Relaxed structures: CdS/Hg0.625Mg0.375S on InP(001)

Each layer is strained to the substrate's lattice, and an alloy is one quasirandom cell.

A superlattice of the two layers (Cd24Hg17Mg7S48), relaxed in r2SCAN:
96
Lattice="8.3226 0 0 0 8.3226 0 0 0 34.5353" pbc="T T T"
Cd 0.004 0 0.77
Cd 4.155 0 0.79
Cd 0.005 4.161 0.787
Cd 4.157 4.161 0.8
S 2.073 0 2.238
S 6.246 0 2.228
S 2.076 4.161 2.248
S 6.245 4.161 2.239
Cd 2.078 2.078 3.692
Cd 6.243 2.078 3.684
Cd 2.078 6.245 3.691
Cd 6.243 6.245 3.684
S 4.162 2.08 5.138
S 8.32 2.08 5.142
S 4.162 6.243 5.138
S 8.32 6.243 5.142
Cd 4.161 0 6.589
Cd 8.321 0 6.591
Cd 4.161 4.161 6.588
Cd 8.321 4.161 6.59
S 2.08 0 8.04
S 6.241 0 8.041
S 2.08 4.161 8.042
S 6.241 4.161 8.043
Cd 2.077 2.079 9.491
Cd 6.244 2.079 9.491
Cd 2.077 6.243 9.491
Cd 6.244 6.243 9.491
S 4.161 2.078 10.939
S 8.322 2.074 10.949
S 4.161 6.245 10.939
S 8.322 6.249 10.95
Cd 4.162 0 12.391
Cd 8.321 0 12.413
Cd 4.162 4.161 12.381
Cd 8.32 4.161 12.389
S 2.083 4.161 13.832
S 6.238 4.161 13.838
S 2.091 0 13.857
S 6.23 0 13.862
Cd 2.101 2.089 15.293
Cd 6.22 2.088 15.301
Cd 2.101 6.234 15.293
Cd 6.22 6.235 15.301
S 0.003 2.078 16.714
S 0.003 6.245 16.714
S 4.157 2.163 16.78
S 4.157 6.16 16.78
Hg 0.016 0 18.194
Hg 4.151 0 18.152
Hg 0 4.161 18.196
Mg 4.148 4.161 18.189
S 6.237 0 19.644
S 2.15 4.161 19.593
S 6.162 4.161 19.564
S 2.09 0 19.68
Hg 2.099 2.108 21.125
Hg 6.215 2.103 21.08
Hg 2.099 6.214 21.125
Hg 6.215 6.219 21.081
S 4.177 2.087 22.627
S 8.302 2.154 22.553
S 4.177 6.236 22.627
S 8.302 6.169 22.553
Mg 4.186 0 23.886
Hg 8.249 0 23.947
Mg 4.205 4.161 23.913
Mg 8.281 4.161 23.936
S 2.088 4.161 25.127
S 2.152 0 25.227
S 6.237 4.161 25.293
S 6.123 0 25.383
Mg 6.226 2.103 26.642
Mg 6.226 6.219 26.642
Hg 2.139 2.114 26.655
Hg 2.14 6.209 26.655
S 8.269 2.086 27.98
S 8.269 6.237 27.98
S 4.255 2.177 28.093
S 4.255 6.145 28.093
Hg 4.179 0 29.438
Hg 8.317 0 29.449
Mg 4.157 4.161 29.514
Hg 8.287 4.161 29.478
S 2.087 0 30.906
S 2.12 4.161 30.859
S 6.164 4.161 30.909
S 6.252 0 30.954
Hg 2.08 2.097 32.374
Hg 6.231 2.093 32.401
Hg 2.08 6.226 32.374
Hg 6.23 6.23 32.401
S 0.005 2.088 33.864
S 4.147 2.084 33.885
S 0.005 6.235 33.864
S 4.147 6.238 33.885
